Relaxed structures from a DFT study of CH3N adsorbed on Co/Si-terminated CoSi2(110)

They can include metastable forms and reference structures, such as a clean host or a free molecule. Learned potentials proposed many of the starting structures, and made any amorphous part.

A slab (CCo30H3NSi60), relaxed in rev-vdW-DF2 with the first 54 atoms held:
95
Lattice="11.3475 0 0 -3.7825 10.6985 0 0 0 22.5" pbc="T T F"
Co 0 0 6
Si 6.935 0.446 6
Si 9.456 1.337 6
Co 5.043 1.783 6
Si 0.63 2.229 6
Si 3.152 3.12 6
Co -1.261 3.566 6
Si 5.674 4.012 6
Si 8.195 4.904 6
Co 3.783 5.349 6
Si -0.63 5.795 6
Si 1.891 6.687 6
Co -2.522 7.132 6
Si 4.413 7.578 6
Si 6.935 8.47 6
Co 2.522 8.915 6
Si -1.891 9.361 6
Si 0.63 10.253 6
Si 1.261 0.446 7.891
Co 8.195 0.892 7.891
Si 3.783 1.337 7.891
Si 6.304 2.229 7.891
Co 1.891 2.675 7.891
Si 8.826 3.12 7.891
Si 0 4.012 7.891
Co 6.935 4.458 7.891
Si 2.522 4.904 7.891
Si 5.043 5.795 7.891
Co 0.63 6.241 7.891
Si 7.565 6.687 7.891
Si -1.261 7.578 7.891
Co 5.674 8.024 7.891
Si 1.261 8.47 7.891
Si 3.782 9.361 7.891
Co -0.63 9.807 7.891
Si 6.304 10.253 7.891
Co 0 0 9.783
Si 6.935 0.446 9.783
Si 9.456 1.337 9.783
Co 5.043 1.783 9.783
Si 0.63 2.229 9.783
Si 3.152 3.12 9.783
Co -1.261 3.566 9.783
Si 5.674 4.012 9.783
Si 8.195 4.904 9.783
Co 3.783 5.349 9.783
Si -0.63 5.795 9.783
Si 1.891 6.687 9.783
Co -2.522 7.132 9.783
Si 4.413 7.578 9.783
Si 6.935 8.47 9.783
Co 2.522 8.915 9.783
Si -1.891 9.361 9.783
Si 0.63 10.253 9.783
Co 1.894 2.669 11.619
Co 0.63 6.241 11.649
Co -0.633 9.813 11.621
Si 1.252 0.443 11.706
Co 8.195 0.892 11.654
Si 3.791 1.341 11.707
Si 6.289 2.225 11.694
Si 8.83 3.124 11.677
Si 0.001 4.007 11.706
Co 6.941 4.454 11.657
Si 2.525 4.898 11.707
Si 5.044 5.799 11.677
Si 7.564 6.681 11.677
Si -1.266 7.584 11.706
Co 5.667 8.028 11.659
Si 1.259 8.473 11.706
Si 3.778 9.358 11.677
Si 6.318 10.258 11.693
Si 6.912 0.463 13.519
Si 9.477 1.321 13.519
Si 0.661 2.252 13.547
Si 3.116 3.116 13.546
Co 10.05 3.529 13.541
Si 5.677 3.992 13.523
Co 3.837 5.343 13.539
Si -0.622 5.798 13.545
Co 8.77 7.136 13.54
Si 6.936 8.493 13.521
Co 2.557 8.953 13.54
Si -1.86 9.365 13.543
Si 0.601 10.232 13.547
Co 0.008 0.003 13.576
Co 5.034 1.783 13.577
Si 8.22 4.909 13.567
Si 1.883 6.683 13.551
Si 4.383 7.57 13.562
N 0.624 6.241 14.695
C 0.625 6.224 16.153
H 1.329 5.468 16.537
H -0.38 5.983 16.529
H 0.915 7.208 16.554

A slab (CCo30H3NSi60), relaxed in rev-vdW-DF2 with the first 54 atoms held:
95
Lattice="11.3475 0 0 -3.7825 10.6985 0 0 0 22.5" pbc="T T F"
Co 0 0 6
Si 6.935 0.446 6
Si 9.456 1.337 6
Co 5.043 1.783 6
Si 0.63 2.229 6
Si 3.152 3.12 6
Co -1.261 3.566 6
Si 5.674 4.012 6
Si 8.195 4.904 6
Co 3.783 5.349 6
Si -0.63 5.795 6
Si 1.891 6.687 6
Co -2.522 7.132 6
Si 4.413 7.578 6
Si 6.935 8.47 6
Co 2.522 8.915 6
Si -1.891 9.361 6
Si 0.63 10.253 6
Si 1.261 0.446 7.891
Co 8.195 0.892 7.891
Si 3.783 1.337 7.891
Si 6.304 2.229 7.891
Co 1.891 2.675 7.891
Si 8.826 3.12 7.891
Si 0 4.012 7.891
Co 6.935 4.458 7.891
Si 2.522 4.904 7.891
Si 5.043 5.795 7.891
Co 0.63 6.241 7.891
Si 7.565 6.687 7.891
Si -1.261 7.578 7.891
Co 5.674 8.024 7.891
Si 1.261 8.47 7.891
Si 3.782 9.361 7.891
Co -0.63 9.807 7.891
Si 6.304 10.253 7.891
Co 0 0 9.783
Si 6.935 0.446 9.783
Si 9.456 1.337 9.783
Co 5.043 1.783 9.783
Si 0.63 2.229 9.783
Si 3.152 3.12 9.783
Co -1.261 3.566 9.783
Si 5.674 4.012 9.783
Si 8.195 4.904 9.783
Co 3.783 5.349 9.783
Si -0.63 5.795 9.783
Si 1.891 6.687 9.783
Co -2.522 7.132 9.783
Si 4.413 7.578 9.783
Si 6.935 8.47 9.783
Co 2.522 8.915 9.783
Si -1.891 9.361 9.783
Si 0.63 10.253 9.783
Co 1.865 2.614 11.58
Si 2.491 4.843 11.648
Si 4.997 5.762 11.64
Co 0.654 6.24 11.622
Si 1.257 0.406 11.701
Co 8.205 0.909 11.652
Si 3.818 1.378 11.71
Si 6.323 2.265 11.665
Si 8.821 3.165 11.713
Si 0.003 4.003 11.689
Co 6.914 4.523 11.675
Si 7.638 6.709 11.724
Si -1.213 7.603 11.68
Co 5.663 7.987 11.74
Si 1.304 8.464 11.718
Si 3.792 9.388 11.665
Co -0.577 9.837 11.652
Si 6.31 10.247 11.695
Si 9.486 1.343 13.514
Co 3.696 5.065 13.538
Si 7.077 8.492 13.455
Si 0.725 10.365 13.53
Si 6.893 0.502 13.573
Co 5.075 2.047 13.561
Si 0.657 2.23 13.562
Si 2.945 2.973 13.592
Co -1.228 3.579 13.55
Si 8.276 4.952 13.562
Si -0.516 5.814 13.564
Si 1.955 6.622 13.562
Co -2.397 7.18 13.576
Si 4.461 7.374 13.591
Co 2.615 8.895 13.553
Si -1.792 9.417 13.569
Co -3.764 10.693 13.574
Si 5.917 4.383 13.8
N 5.125 5.96 14.578
C 5.031 5.993 16.053
H 4.129 6.535 16.377
H 4.983 4.973 16.464
H 5.92 6.499 16.466
